Relaxed structures: C2/c Cu6Sn5(001) on Pnma NiSi(111)

3 cells of Cu6Sn5(001) on 3 of NiSi(111), with [1-10] along [01-1]; the film is strained by −0.9% and −3.2% in the plane and +2.2% along its normal. The learned potential PET-MAD placed the film on the substrate, for up to three pairs of terminations. DFT then relaxed up to 6 Å on each side of the interface, with the rest of the substrate held and the rest of the film rigid, and the same atoms of each slab alone.

The interface (54 Cu, 60 Ni, 60 Si and 45 Sn atoms), relaxed in r2SCAN+rVV10:
219
Lattice="-1.8169 6.2264 0 -16.4758 -6.2264 0 0 0 40.32" pbc="T T F"
Si -13.395 -3.519 7.109
Si -9.114 2.707 7.109
Si -3.016 2.707 7.109
Si -15.173 -0.509 7.278
Si -9.075 -0.509 7.278
Si -2.977 -0.509 7.278
Si -17.512 0.235 7.29
Si -11.414 0.235 7.29
Si -5.316 0.235 7.29
Ni -13.579 1.145 7.301
Ni -7.481 1.145 7.301
Ni -1.384 1.145 7.301
Ni -12.952 -1.359 7.551
Ni -6.854 -1.359 7.551
Ni -2.573 4.868 7.551
Si -17.203 -2.794 7.68
Si -11.105 -2.794 7.68
Si -6.825 3.432 7.68
Ni -15.048 -2.517 8.418
Ni -8.95 -2.517 8.418
Ni -4.67 3.71 8.418
Ni -14.088 -5.001 8.738
Ni -9.808 1.225 8.738
Ni -3.71 1.225 8.738
Si -13.646 1.576 9.482
Si -7.549 1.576 9.482
Si -1.451 1.576 9.482
Ni -18.052 0.023 9.65
Ni -11.955 0.023 9.65
Ni -5.857 0.023 9.65
Si -13.351 -1.756 9.797
Si -7.253 -1.756 9.797
Si -15.795 -0.771 9.832
Si -9.698 -0.771 9.832
Si -3.6 -0.771 9.832
Si -2.973 4.47 9.797
Ni -17.197 -2.508 10.048
Ni -11.099 -2.508 10.048
Ni -6.819 3.718 10.048
Si -15.492 -4.035 10.195
Si -11.212 2.192 10.195
Si -5.114 2.192 10.195
Ni -13.258 -3.737 10.968
Ni -8.978 2.489 10.968
Ni -2.88 2.489 10.968
Ni -14.107 0.007 11.202
Ni -8.01 0.007 11.202
Ni -1.912 0.007 11.202
Si -16.141 -5.916 11.93
Si -11.86 0.31 11.93
Si -5.763 0.31 11.93
Ni -16.249 -1.217 12.141
Ni -10.151 -1.217 12.141
Ni -4.054 -1.217 12.141
Si -11.56 -2.981 12.284
Si -14.001 -1.977 12.344
Si -7.903 -1.977 12.344
Si -7.279 3.246 12.284
Si -1.182 3.246 12.284
Si -3.622 4.249 12.344
Ni -15.409 -3.74 12.487
Ni -11.129 2.486 12.487
Ni -5.031 2.486 12.487
Si -15.517 0.959 12.698
Si -9.42 0.959 12.698
Si -3.322 0.959 12.698
Ni -7.175 1.242 13.421
Ni -13.272 1.277 13.415
Ni -1.071 1.263 13.42
Ni -12.286 -1.217 13.672
Ni -6.2 -1.237 13.665
Ni -1.911 4.995 13.687
Si -16.162 -0.898 14.439
Si -10.045 -0.93 14.423
Si -3.938 -0.946 14.401
Ni -8.333 -2.474 14.642
Ni -14.446 -2.425 14.626
Ni -4.057 3.758 14.637
Si -5.45 1.984 14.745
Si -15.857 -4.181 14.798
Si -11.594 2.044 14.784
Si -7.923 2.987 14.816
Si -12.207 -3.179 14.874
Si -1.828 2.995 14.861
Ni -13.594 -4.938 15
Ni -9.339 1.222 14.983
Ni -3.22 1.21 15.001
Si -13.71 -0.259 15.117
Si -1.499 -0.286 15.146
Si -7.63 -0.317 15.175
Ni -5.388 -0.025 15.84
Ni -11.462 0.049 15.906
Ni -17.538 0.077 15.976
Ni -6.198 3.734 16.129
Ni -16.614 -2.427 16.175
Ni -10.514 -2.418 16.18
Si -14.343 -2.003 16.926
Si -8.245 -2.224 16.977
Ni -8.323 2.54 17.045
Si -4.004 4.118 16.966
Ni -2.291 2.588 17.113
Ni -12.572 -3.498 17.211
Si -6.179 1.707 17.211
Si -14.133 -5.145 17.294
Ni -1.499 0.1 17.335
Ni -13.723 0.237 17.287
Si -9.76 0.744 17.345
Si -3.754 0.763 17.344
Si -12.09 1.811 17.311
Si -16.576 -4.377 17.415
Ni -7.537 -0.043 17.413
Si -5.692 -1.52 17.649
Si -1.656 4.797 17.637
Si -11.958 -1.325 17.755
Ni -15.965 -0.966 18.154
Ni -9.761 -1.326 18.383
Ni -3.567 -1.178 18.482
Ni -4.608 2.524 18.516
Ni -14.92 -3.406 18.602
Ni -10.341 2.472 18.675
Cu -10.844 -3.466 19.328
Cu -17.212 -2.771 19.328
Cu -13.848 -1.095 19.291
Cu -5.69 0.273 19.281
Cu -2.417 1.337 19.288
Cu -7.004 -1.962 19.484
Sn -12.99 -4.708 19.831
Sn -8.442 0.301 19.845
Sn -3.213 3.962 20.041
Sn -16.399 -5.532 20.153
Sn -6.526 2.906 20.236
Sn -11.643 -1.321 20.648
Cu -9.153 -2.237 20.71
Cu -15.956 -0.715 20.66
Cu -4.302 1.608 20.875
Cu -9.103 2.354 21.126
Cu -14.079 -2.454 21.184
Cu -2.404 -0.155 21.189
Sn -11.761 1.567 21.532
Sn -5.061 -0.687 21.745
Sn -16.654 -2.911 21.88
Cu -14.617 -4.682 22.089
Cu -9.744 -0.196 22.159
Cu -4.843 3.798 22.216
Sn -14.4 -0.136 22.811
Sn -7.739 -1.972 22.898
Sn -2.777 1.976 22.88
Cu -10.344 -2.465 23.161
Cu -16.981 -0.557 23.198
Cu -5.399 1.633 23.253
Sn -8.047 1.358 23.404
Sn -12.967 -3.006 23.464
Sn -3.154 5.374 23.479
Cu -12.775 1.539 24.134
Cu -6.08 -0.519 24.256
Cu -1.199 3.591 24.306
Sn -15.608 -4.397 24.556
Sn -10.758 -0.151 24.579
Sn -5.865 3.979 24.607
Cu -13.282 -0.753 25.175
Cu -1.693 1.322 25.175
Cu -8.396 3.397 25.175
Cu -11.534 -2.526 25.64
Cu -6.647 1.625 25.64
Cu -1.761 5.776 25.64
Sn -9.103 -3.288 25.651
Sn -15.806 -1.213 25.651
Sn -4.217 0.863 25.651
Cu -13.957 -3.009 26.114
Cu -9.07 1.142 26.114
Cu -4.184 5.293 26.114
Sn -7.262 -0.77 26.712
Sn -13.966 1.306 26.712
Sn -2.376 3.381 26.712
Cu -14.766 -5.22 27.05
Cu -9.88 -1.069 27.05
Cu -4.993 3.082 27.05
Sn -12.48 -1.377 27.827
Sn -0.891 0.698 27.827
Sn -7.594 2.774 27.827
Cu -10.533 -3.225 28.119
Cu -17.236 -1.15 28.119
Cu -5.646 0.926 28.119
Sn -15.299 -3.013 28.393
Sn -3.709 -0.937 28.393
Sn -10.412 1.138 28.393
Cu -6.284 -1.227 29.199
Cu -12.988 0.848 29.199
Cu -1.398 2.924 29.199
Sn -8.9 -1.509 29.499
Sn -15.604 0.567 29.499
Sn -4.014 2.642 29.499
Cu -13.845 -1.332 30.097
Cu -2.255 0.744 30.097
Cu -8.958 2.819 30.097
Cu -16.252 -1.841 30.524
Cu -4.663 0.235 30.524
Cu -11.366 2.31 30.524
Sn -11.993 -3.106 30.583
Sn -7.107 1.045 30.583
Sn -2.22 5.196 30.583
Cu -14.542 -3.602 30.972
Cu -9.656 0.549 30.972
Cu -4.77 4.7 30.972
Sn -12.192 -0.067 31.808
Sn -0.603 2.008 31.808
Sn -7.306 4.083 31.808
Cu -10.047 -1.714 31.936
Cu -16.751 0.361 31.936
Cu -5.161 2.437 31.936
Cu -10.758 -3.912 32.771
Cu -17.461 -1.837 32.771
Sn -14.794 -1.477 32.827
Cu -5.871 0.239 32.771
Sn -3.205 0.599 32.827
Sn -9.908 2.674 32.827
Sn -13.259 -4.326 33.27
Sn -8.373 -0.175 33.27
Sn -3.487 3.976 33.27

The strained slab of C2/c Cu6Sn5(001) alone (54 Cu and 45 Sn atoms), relaxed in r2SCAN+rVV10:
99
Lattice="-1.8169 6.2264 0 -16.4758 -6.2264 0 0 0 26.88" pbc="T T F"
Sn -13.516 -4.327 6.622
Sn -8.63 -0.176 6.621
Sn -3.744 3.975 6.622
Cu -10.943 -3.914 6.676
Cu -17.647 -1.838 6.676
Cu -6.057 0.237 6.676
Cu -6.828 -1.973 7.377
Cu -13.531 0.102 7.377
Cu -1.942 2.178 7.377
Sn -16.479 -5.739 7.584
Sn -11.592 -1.588 7.583
Sn -6.706 2.563 7.583
Cu -9.196 -2.507 7.781
Cu -15.899 -0.432 7.781
Cu -4.309 1.643 7.781
Cu -14.1 -2.2 8.137
Cu -2.511 -0.124 8.137
Cu -9.214 1.951 8.136
Sn -16.587 -2.77 8.814
Sn -4.997 -0.695 8.814
Sn -11.7 1.381 8.814
Cu -14.595 -4.491 9.163
Cu -9.709 -0.34 9.163
Cu -4.823 3.811 9.163
Sn -7.735 -2.058 9.905
Sn -14.438 0.017 9.905
Sn -2.849 2.093 9.906
Cu -10.362 -2.489 10.208
Cu -17.065 -0.413 10.208
Cu -5.475 1.662 10.208
Sn -12.947 -2.896 10.43
Sn -8.061 1.256 10.429
Sn -3.174 5.406 10.43
Cu -6.093 -0.517 11.266
Cu -12.796 1.558 11.266
Cu -1.206 3.634 11.266
Sn -15.646 -4.316 11.599
Sn -10.759 -0.165 11.599
Sn -5.873 3.986 11.599
Cu -13.296 -0.743 12.187
Cu -1.707 1.332 12.187
Cu -8.41 3.408 12.187
Sn -9.117 -3.278 12.663
Cu -11.547 -2.516 12.652
Sn -15.82 -1.203 12.663
Sn -4.231 0.873 12.663
Cu -6.661 1.635 12.652
Cu -1.775 5.786 12.652
Cu -13.97 -2.999 13.126
Cu -9.084 1.152 13.126
Cu -4.198 5.303 13.126
Sn -7.276 -0.759 13.724
Sn -13.979 1.316 13.724
Sn -2.39 3.392 13.724
Cu -14.78 -5.21 14.062
Cu -9.893 -1.059 14.062
Cu -5.007 3.092 14.062
Sn -12.494 -1.367 14.839
Sn -0.904 0.709 14.839
Sn -7.608 2.784 14.839
Cu -10.546 -3.215 15.131
Cu -17.25 -1.139 15.131
Cu -5.66 0.936 15.131
Sn -15.312 -3.003 15.405
Sn -3.723 -0.927 15.405
Sn -10.426 1.148 15.405
Cu -6.298 -1.217 16.211
Cu -13.002 0.858 16.211
Cu -1.412 2.934 16.211
Sn -8.914 -1.498 16.51
Sn -15.617 0.577 16.51
Sn -4.028 2.652 16.51
Cu -13.858 -1.322 17.109
Cu -2.269 0.754 17.109
Cu -8.972 2.829 17.109
Cu -16.266 -1.83 17.536
Cu -4.676 0.245 17.536
Cu -11.38 2.321 17.536
Sn -12.007 -3.096 17.594
Sn -7.12 1.055 17.594
Sn -2.234 5.206 17.594
Cu -14.556 -3.592 17.984
Cu -9.67 0.559 17.984
Cu -4.784 4.71 17.984
Sn -12.206 -0.057 18.82
Sn -0.616 2.018 18.82
Sn -7.32 4.093 18.82
Cu -10.061 -1.704 18.947
Cu -16.764 0.371 18.947
Cu -5.175 2.447 18.947
Cu -10.771 -3.902 19.782
Cu -17.475 -1.827 19.782
Sn -14.808 -1.466 19.839
Cu -5.885 0.249 19.782
Sn -3.219 0.609 19.839
Sn -9.922 2.684 19.839
Sn -13.273 -4.316 20.282
Sn -8.387 -0.165 20.282
Sn -3.5 3.986 20.282

The interface (54 Cu, 60 Ni, 60 Si and 45 Sn atoms), relaxed in r2SCAN+rVV10:
219
Lattice="-1.8169 6.2264 0 -16.4758 -6.2264 0 0 0 40.32" pbc="T T F"
Si -13.395 -3.519 7.095
Si -9.114 2.707 7.095
Si -3.016 2.707 7.095
Si -15.173 -0.509 7.264
Si -9.075 -0.509 7.264
Si -2.977 -0.509 7.264
Si -17.512 0.235 7.275
Si -11.414 0.235 7.275
Si -5.316 0.235 7.275
Ni -13.579 1.145 7.287
Ni -7.481 1.145 7.287
Ni -1.384 1.145 7.287
Ni -12.952 -1.359 7.536
Ni -6.854 -1.359 7.536
Ni -2.573 4.868 7.536
Si -17.203 -2.794 7.666
Si -11.105 -2.794 7.666
Si -6.825 3.432 7.666
Ni -15.048 -2.517 8.403
Ni -8.95 -2.517 8.403
Ni -4.67 3.71 8.403
Ni -14.088 -5.001 8.723
Ni -9.808 1.225 8.723
Ni -3.71 1.225 8.723
Si -13.646 1.576 9.467
Si -7.549 1.576 9.467
Si -1.451 1.576 9.467
Ni -18.052 0.023 9.635
Ni -11.955 0.023 9.635
Ni -5.857 0.023 9.635
Si -13.351 -1.756 9.782
Si -7.253 -1.756 9.782
Si -15.795 -0.771 9.818
Si -9.698 -0.771 9.818
Si -3.6 -0.771 9.818
Si -2.973 4.47 9.782
Ni -17.197 -2.508 10.034
Ni -11.099 -2.508 10.034
Ni -6.819 3.718 10.034
Si -15.492 -4.035 10.18
Si -11.212 2.192 10.18
Si -5.114 2.192 10.18
Ni -13.258 -3.737 10.953
Ni -8.978 2.489 10.953
Ni -2.88 2.489 10.953
Ni -14.107 0.007 11.188
Ni -8.01 0.007 11.188
Ni -1.912 0.007 11.188
Si -16.141 -5.916 11.915
Si -11.86 0.31 11.915
Si -5.763 0.31 11.915
Ni -16.249 -1.217 12.126
Ni -10.151 -1.217 12.126
Ni -4.054 -1.217 12.126
Si -11.56 -2.981 12.27
Si -14.001 -1.977 12.329
Si -7.903 -1.977 12.329
Si -7.279 3.246 12.27
Si -1.182 3.246 12.27
Si -3.622 4.249 12.329
Ni -15.409 -3.74 12.472
Ni -11.129 2.486 12.472
Ni -5.031 2.486 12.472
Si -15.517 0.959 12.683
Si -9.42 0.959 12.683
Si -3.322 0.959 12.683
Ni -13.28 1.26 13.396
Ni -7.172 1.26 13.4
Ni -1.078 1.254 13.41
Ni -12.303 -1.226 13.641
Ni -6.188 -1.233 13.669
Ni -1.914 4.996 13.683
Si -16.146 -0.889 14.413
Si -10.059 -0.942 14.392
Si -3.944 -0.923 14.416
Ni -14.445 -2.458 14.618
Ni -8.353 -2.459 14.578
Si -11.563 2 14.736
Ni -4.058 3.777 14.66
Si -15.865 -4.2 14.77
Si -12.197 -3.207 14.815
Si -5.478 2.028 14.758
Si -7.942 2.996 14.843
Si -1.84 2.993 14.807
Ni -13.618 -4.964 14.992
Ni -9.324 1.218 14.969
Ni -3.235 1.236 14.994
Si -13.73 -0.29 15.119
Si -7.614 -0.288 15.128
Si -1.495 -0.275 15.173
Ni -11.496 -0.019 15.842
Ni -5.374 0.033 15.899
Ni -17.532 0.069 15.964
Ni -10.483 -2.462 16.148
Ni -16.651 -2.399 16.11
Ni -6.24 3.776 16.154
Si -14.363 -2.149 16.928
Si -8.231 -2.115 16.858
Si -4.048 4.163 17.003
Ni -12.628 -3.614 17.073
Ni -8.333 2.524 17.115
Ni -2.324 2.623 17.1
Si -12.276 1.749 17.19
Si -16.543 -4.336 17.256
Ni -13.674 0.055 17.336
Ni -7.556 0.051 17.348
Si -9.794 0.719 17.253
Si -6.093 1.775 17.282
Si -14.07 -5.269 17.438
Ni -1.502 0.158 17.384
Si -3.738 0.816 17.351
Si -5.864 -1.489 17.637
Si -11.881 -1.524 17.683
Si -1.63 4.742 17.655
Ni -15.873 -1.12 18.199
Ni -9.682 -1.249 18.411
Ni -3.793 -1.202 18.42
Ni -10.581 2.549 18.363
Ni -14.986 -3.572 18.679
Ni -4.451 2.606 18.683
Cu -15.995 -5.863 19.113
Cu -11.494 0.327 19.134
Cu -6.915 2.776 19.243
Cu -8.759 1.067 19.39
Cu -3.384 5.1 19.441
Cu -12.803 -2.733 19.522
Sn -2.013 1.696 19.644
Sn -7.352 -2.213 19.818
Sn -13.987 -0.293 19.848
Sn -5.102 0.365 20.125
Sn -10.286 -3.543 20.264
Sn -16.648 -2.049 20.369
Sn -5.273 3.755 21.055
Cu -7.552 -0.1 21.197
Cu -2.601 3.805 21.246
Sn -15.103 -4.593 21.263
Cu -12.521 -4.344 21.299
Sn -10.231 -0.372 21.304
Cu -3.584 1.73 22.032
Cu -8.526 -2.286 22.194
Cu -15.199 -0.261 22.181
Sn -1.716 -0.097 22.341
Sn -8.414 2.103 22.253
Sn -13.325 -2.077 22.366
Cu -17.575 -0.76 22.519
Cu -5.964 1.307 22.531
Cu -10.894 -2.822 22.637
Cu -4.218 -0.547 22.855
Cu -15.82 -2.577 22.955
Cu -10.913 1.634 22.973
Sn -6.727 -1.021 23.609
Sn -13.426 1.025 23.643
Sn -1.876 3.059 23.624
Cu -16.349 -4.872 23.824
Cu -6.565 3.43 23.804
Cu -11.456 -0.698 23.851
Sn -9.444 -2.41 24.73
Sn -16.169 -0.353 24.699
Sn -4.557 1.69 24.665
Cu -12.071 -2.866 24.952
Cu -7.185 1.285 24.952
Cu -2.299 5.436 24.952
Sn -14.704 -3.299 25.253
Sn -9.818 0.852 25.253
Sn -4.931 5.003 25.253
Cu -7.799 -0.875 26.027
Cu -14.502 1.201 26.027
Cu -2.913 3.276 26.027
Sn -12.485 -0.533 26.354
Sn -0.895 1.542 26.354
Sn -7.598 3.618 26.354
Cu -15.025 -1.094 26.966
Cu -3.435 0.981 26.966
Cu -10.138 3.057 26.966
Sn -10.845 -3.629 27.441
Cu -13.276 -2.867 27.43
Sn -17.548 -1.553 27.441
Sn -5.959 0.522 27.441
Cu -8.39 1.284 27.43
Cu -3.503 5.435 27.43
Cu -15.699 -3.349 27.904
Cu -4.109 -1.274 27.904
Cu -10.813 0.802 27.904
Sn -9.036 -1.12 28.485
Sn -15.74 0.955 28.485
Sn -4.15 3.03 28.485
Cu -16.509 -5.552 28.862
Cu -11.623 -1.401 28.862
Cu -6.737 2.75 28.862
Sn -14.228 -1.728 29.648
Sn -2.638 0.347 29.648
Sn -9.341 2.423 29.648
Cu -12.322 -3.549 29.878
Cu -7.436 0.602 29.878
Cu -2.55 4.753 29.878
Sn -17.088 -3.325 30.126
Sn -5.499 -1.25 30.126
Sn -12.202 0.826 30.126
Cu -8.115 -1.562 30.909
Cu -14.818 0.514 30.909
Cu -3.229 2.589 30.909
Sn -10.777 -1.875 31.48
Sn -17.48 0.201 31.48
Sn -5.891 2.276 31.48
Cu -15.606 -1.64 31.901
Cu -4.016 0.435 31.901
Cu -10.719 2.511 31.901
Cu -11.328 -4.282 32.274
Cu -6.442 -0.131 32.274
Cu -1.556 4.02 32.274
Sn -13.733 -3.521 32.39
Sn -8.847 0.63 32.39
Sn -3.961 4.781 32.39
Cu -16.265 -3.853 32.651
Cu -11.379 0.298 32.651
Cu -6.493 4.449 32.651
Sn -7.028 -2.519 33.298
Sn -13.731 -0.444 33.298
Sn -2.142 1.631 33.298

The strained slab of C2/c Cu6Sn5(001) alone (54 Cu and 45 Sn atoms), relaxed in r2SCAN+rVV10:
99
Lattice="-1.8169 6.2264 0 -16.4758 -6.2264 0 0 0 26.88" pbc="T T F"
Cu -11.578 0.148 6.503
Sn -7.001 -2.275 6.653
Sn -2.038 1.956 6.693
Sn -14.091 -0.323 6.784
Sn -10.277 -3.631 6.96
Sn -5.288 0.401 7.064
Cu -12.197 -2.063 7.258
Sn -16.735 -1.773 7.309
Cu -7.311 1.98 7.285
Cu -0.462 -0.004 7.41
Cu -2.896 -0.377 7.534
Cu -9.744 1.619 7.454
Cu -12.64 -4.334 8.211
Cu -7.703 -0.241 8.194
Sn -5.578 3.56 8.227
Cu -2.952 4.002 8.155
Sn -15.291 -4.482 8.306
Sn -10.27 -0.646 8.527
Cu -8.505 -2.496 9.004
Cu -3.646 1.749 8.99
Cu -15.296 -0.228 9.191
Sn -13.426 -2.071 9.534
Cu -10.96 -2.942 9.596
Cu -17.664 -0.746 9.602
Cu -6.038 1.241 9.587
Sn -8.466 2.047 9.722
Sn -1.777 0.068 9.803
Cu -4.317 -0.535 9.895
Cu -15.932 -2.513 10.042
Cu -11.02 1.538 9.97
Sn -6.827 -1.11 10.589
Sn -13.525 1.002 10.625
Sn -1.992 3.115 10.556
Cu -6.558 3.433 10.928
Cu -16.36 -4.816 10.957
Cu -11.506 -0.733 10.956
Sn -9.489 -2.48 11.722
Sn -4.591 1.684 11.71
Sn -16.215 -0.351 11.758
Cu -12.124 -2.888 12.021
Cu -7.238 1.262 12.021
Cu -2.352 5.413 12.021
Sn -14.757 -3.322 12.322
Sn -9.871 0.829 12.322
Sn -4.985 4.98 12.322
Cu -7.852 -0.897 13.096
Cu -14.555 1.178 13.096
Cu -2.966 3.253 13.096
Sn -12.538 -0.556 13.423
Sn -0.948 1.52 13.423
Sn -7.652 3.595 13.423
Cu -15.078 -1.117 14.035
Cu -3.488 0.959 14.035
Cu -10.192 3.034 14.035
Sn -10.898 -3.651 14.51
Cu -13.329 -2.889 14.5
Sn -17.602 -1.576 14.51
Sn -6.012 0.5 14.51
Cu -8.443 1.261 14.5
Cu -3.557 5.412 14.5
Cu -15.752 -3.372 14.973
Cu -4.163 -1.296 14.973
Cu -10.866 0.779 14.973
Sn -9.09 -1.143 15.554
Sn -15.793 0.932 15.554
Sn -4.203 3.008 15.554
Cu -16.562 -5.575 15.931
Cu -11.676 -1.424 15.931
Cu -6.79 2.727 15.931
Sn -14.281 -1.751 16.717
Sn -2.691 0.325 16.717
Sn -9.395 2.4 16.717
Cu -12.376 -3.571 16.947
Cu -7.489 0.579 16.947
Cu -2.603 4.73 16.947
Sn -17.142 -3.348 17.195
Sn -5.552 -1.272 17.195
Sn -12.255 0.803 17.195
Cu -8.168 -1.584 17.978
Cu -14.871 0.491 17.978
Cu -3.282 2.567 17.978
Sn -10.83 -1.897 18.55
Sn -17.534 0.178 18.55
Sn -5.944 2.254 18.55
Cu -15.659 -1.663 18.971
Cu -4.069 0.413 18.971
Cu -10.773 2.488 18.971
Cu -6.495 -0.153 19.343
Cu -13.198 1.922 19.343
Cu -1.609 3.998 19.343
Sn -13.787 -3.543 19.459
Sn -8.9 0.608 19.459
Sn -4.014 4.759 19.459
Cu -16.319 -3.876 19.72
Cu -11.432 0.275 19.72
Cu -6.546 4.426 19.72
Sn -7.081 -2.542 20.367
Sn -13.784 -0.467 20.367
Sn -2.195 1.609 20.367

The interface (54 Cu, 60 Ni, 60 Si and 45 Sn atoms), relaxed in r2SCAN+rVV10:
219
Lattice="-1.8169 6.2264 0 -16.4758 -6.2264 0 0 0 40.32" pbc="T T F"
Ni -15.553 0.942 7.023
Ni -9.456 0.942 7.023
Ni -3.358 0.942 7.023
Si -13.386 1.406 7.313
Si -7.289 1.406 7.313
Si -1.191 1.406 7.313
Si -15.587 -1.181 7.499
Si -9.49 -1.181 7.499
Si -3.392 -1.181 7.499
Si -13.257 -1.802 7.642
Si -7.159 -1.802 7.642
Ni -17.778 -0.158 7.632
Ni -11.68 -0.158 7.632
Ni -5.582 -0.158 7.632
Si -2.879 4.424 7.642
Ni -17.172 -2.674 7.894
Ni -11.074 -2.674 7.894
Ni -6.794 3.553 7.894
Si -15.37 -4.088 7.969
Si -11.089 2.139 7.969
Si -4.991 2.139 7.969
Ni -13.162 -3.776 8.83
Ni -8.882 2.45 8.83
Ni -2.784 2.45 8.83
Ni -14.054 -0.041 9.04
Ni -7.956 -0.04 9.04
Ni -1.859 -0.041 9.04
Si -16.12 -5.918 9.791
Si -11.839 0.308 9.791
Si -5.741 0.308 9.791
Ni -16.217 -1.226 9.937
Ni -10.119 -1.226 9.937
Ni -4.021 -1.226 9.937
Si -11.517 -2.979 10.149
Si -7.236 3.247 10.149
Si -1.138 3.247 10.149
Si -13.974 -2.02 10.153
Si -7.876 -2.02 10.153
Si -3.595 4.207 10.153
Ni -15.383 -3.768 10.321
Ni -11.102 2.459 10.321
Ni -5.005 2.459 10.321
Si -15.491 0.918 10.511
Si -9.393 0.918 10.511
Si -3.295 0.918 10.511
Ni -13.259 1.245 11.265
Ni -7.161 1.245 11.265
Ni -1.063 1.245 11.265
Ni -12.283 -1.236 11.528
Ni -6.186 -1.236 11.528
Ni -1.905 4.991 11.528
Si -16.141 -0.939 12.236
Si -10.043 -0.939 12.236
Si -3.946 -0.939 12.236
Ni -14.432 -2.466 12.447
Ni -8.334 -2.466 12.447
Ni -4.054 3.76 12.447
Si -15.841 -4.23 12.59
Si -12.184 -3.226 12.649
Si -11.56 1.997 12.59
Si -5.462 1.997 12.59
Si -7.903 3 12.649
Si -1.805 3 12.649
Ni -13.592 -4.989 12.793
Ni -9.312 1.237 12.793
Ni -3.214 1.237 12.793
Si -13.7 -0.291 13.004
Si -7.603 -0.291 13.004
Si -1.505 -0.291 13.004
Ni -17.55 0.007 13.732
Ni -11.452 0.007 13.729
Ni -5.356 0.02 13.726
Ni -10.474 -2.48 13.961
Ni -16.585 -2.449 14.002
Ni -6.194 3.74 13.975
Si -8.236 -2.196 14.741
Si -14.332 -2.129 14.737
Si -3.946 4.091 14.732
Ni -12.633 -3.707 14.892
Ni -8.349 2.49 14.946
Ni -2.254 2.577 14.959
Si -16.489 -4.457 15.065
Si -9.736 0.707 15.09
Si -15.856 0.754 15.107
Si -3.694 0.842 15.093
Si -12.188 1.763 15.139
Ni -1.439 0.052 15.249
Si -6.113 1.758 15.186
Ni -13.61 0.012 15.299
Si -5.811 -1.55 15.413
Ni -7.499 -0.027 15.35
Si -11.873 -1.532 15.46
Si -1.502 4.754 15.521
Ni -3.576 -1.169 16.147
Ni -9.636 -1.277 16.228
Ni -15.692 -1.188 16.345
Ni -14.841 -3.672 16.381
Ni -10.454 2.465 16.487
Ni -4.413 2.58 16.514
Si -12.492 -3.433 17.149
Ni -0.481 1.42 17.319
Si -8.32 2.909 17.252
Si -2.234 2.937 17.316
Ni -12.568 1.286 17.418
Si -2.06 -0.1 17.509
Ni -6.551 1.396 17.487
Si -14.708 -5.516 17.622
Ni -5.843 -1.093 17.576
Si -10.346 0.485 17.65
Ni -11.772 -1.262 17.684
Si -13.922 -0.446 17.692
Si -4.336 0.574 17.75
Ni -17.937 -1.086 17.757
Si -8.038 -0.337 17.845
Si -5.936 3.66 17.843
Si -10.046 -2.886 17.968
Si -16.344 -2.77 18.026
Ni -14.103 -2.585 18.459
Ni -3.731 4.162 18.513
Ni -7.834 -2.362 18.799
Cu -12.834 -4.797 19.126
Cu -15.711 -0.769 19.195
Cu -4.86 2.248 19.401
Cu -9.972 -1.24 19.508
Cu -5.736 0.053 19.819
Sn -0.671 0.07 19.837
Sn -7.66 2.122 19.808
Cu -10.615 -3.927 20.085
Cu -17.453 -2.057 20.193
Sn -12.402 -2.019 20.171
Cu -8.082 -0.293 20.627
Sn -5.646 4.634 20.55
Sn -15.226 -3.536 20.721
Cu -3.281 3.731 20.889
Sn -10.656 0.669 21.037
Cu -6.364 -1.992 21.2
Cu -13.281 0.283 21.279
Cu -1.412 2.056 21.311
Sn -8.944 -2.527 21.748
Sn -15.776 -0.26 21.758
Sn -4.096 1.44 21.763
Cu -2.067 -0.226 22.173
Cu -8.724 1.934 22.303
Cu -13.791 -2.018 22.367
Sn -11.779 -3.848 22.858
Sn -6.743 0.145 22.875
Sn -1.793 4.291 22.897
Cu -14.346 -4.302 23.278
Cu -9.38 -0.229 23.304
Cu -4.436 3.853 23.254
Sn -7.093 3.526 23.522
Sn -12.027 -0.573 23.575
Sn -0.493 1.382 23.636
Cu -10.049 -2.404 24.279
Cu -16.749 -0.288 24.299
Cu -5.131 1.73 24.28
Sn -3.112 -0.002 24.636
Sn -14.755 -2.009 24.73
Sn -9.836 2.129 24.69
Cu -17.247 -2.599 25.254
Cu -5.658 -0.524 25.254
Cu -12.361 1.552 25.254
Cu -15.499 -4.372 25.719
Sn -8.182 -0.983 25.73
Cu -10.612 -0.221 25.719
Sn -14.885 1.092 25.73
Sn -3.295 3.168 25.73
Cu -5.726 3.93 25.719
Cu -13.035 -0.704 26.193
Cu -1.446 1.372 26.193
Cu -8.149 3.447 26.193
Sn -11.227 -2.615 26.791
Sn -17.93 -0.54 26.791
Sn -6.341 1.536 26.791
Cu -13.844 -2.915 27.129
Cu -2.255 -0.84 27.129
Cu -8.958 1.236 27.129
Sn -16.445 -3.223 27.906
Sn -4.855 -1.147 27.906
Sn -11.559 0.928 27.906
Cu -14.498 -5.071 28.198
Cu -9.611 -0.92 28.198
Cu -4.725 3.231 28.198
Sn -7.674 -2.783 28.472
Sn -14.377 -0.708 28.472
Sn -2.788 1.368 28.472
Cu -10.249 -3.073 29.278
Cu -16.953 -0.998 29.278
Cu -5.363 1.078 29.278
Sn -12.865 -3.354 29.578
Sn -7.979 0.796 29.578
Sn -3.093 4.947 29.578
Cu -6.22 -1.102 30.176
Cu -12.923 0.973 30.176
Cu -1.334 3.049 30.176
Cu -8.628 -1.611 30.603
Cu -15.331 0.465 30.603
Cu -3.741 2.54 30.603
Sn -15.958 -4.952 30.662
Sn -11.072 -0.801 30.662
Sn -6.185 3.35 30.662
Cu -13.621 -1.297 31.051
Cu -2.031 0.778 31.051
Cu -8.735 2.854 31.051
Sn -16.157 -1.913 31.887
Sn -4.567 0.162 31.887
Sn -11.271 2.237 31.887
Cu -14.012 -3.56 32.014
Cu -9.126 0.591 32.014
Cu -4.24 4.742 32.014
Cu -9.836 -1.607 32.85
Cu -16.539 0.468 32.85
Cu -4.95 2.544 32.85
Sn -7.17 -1.247 32.906
Sn -13.873 0.829 32.906
Sn -2.284 2.904 32.906
Sn -12.338 -2.021 33.349
Sn -0.748 0.055 33.349
Sn -7.451 2.13 33.349
